Relaxed surfaces of KV6Si8O24 (C2/m)

Miller indices refer to the conventional cell with roughly a = 5.2 Å, b = 9.0 Å, c = 19.6 Å, beta = 95.6°. A slab's termination, or an adsorbate's site, needn't be the most stable one. Unless it was free, the lattice is the bulk crystal's, which may come from another functional.

A (001) slab (1 K, 24 O, 8 Si and 6 V atoms, net moment 3.4 μB), relaxed in r2SCAN:
39
Lattice="5.2271 0 0 -2.5965 4.5366 0 0 0 32.1629" pbc="T T F"
O 3.508 1.406 7.777
O 0.897 1.546 7.841
O -0.522 3.743 7.777
Si 2.172 0.708 8.332
Si -0.465 2.237 8.332
O 2.219 0.688 9.983
O -0.505 2.268 9.983
O 2.189 3.774 10.059
V 0.455 0.785 11.103
V 2.875 2.321 11.092
V 0.586 3.649 11.092
O 3.886 0.767 12.251
O 1.317 2.272 12.287
O -1.265 3.754 12.251
Si 3.913 0.756 13.851
Si -1.288 3.772 13.851
O 2.597 0.019 14.486
O -1.274 2.263 14.486
O 2.614 4.508 14.464
K 1.315 2.268 16.081
O 0.016 0.028 17.699
O 3.904 2.273 17.677
O 0.034 4.518 17.677
Si 3.918 0.765 18.312
Si -1.283 3.781 18.312
O 3.896 0.783 19.912
O 1.313 2.265 19.876
O -1.255 3.77 19.912
V 2.044 0.888 21.071
V -0.245 2.215 21.071
V 2.175 3.751 21.06
O 0.442 0.762 22.104
O 3.136 2.269 22.18
O 0.411 3.848 22.18
Si 3.095 2.299 23.831
Si 0.458 3.829 23.831
O 1.734 2.99 24.322
O 3.152 0.794 24.386
O -0.877 3.13 24.386
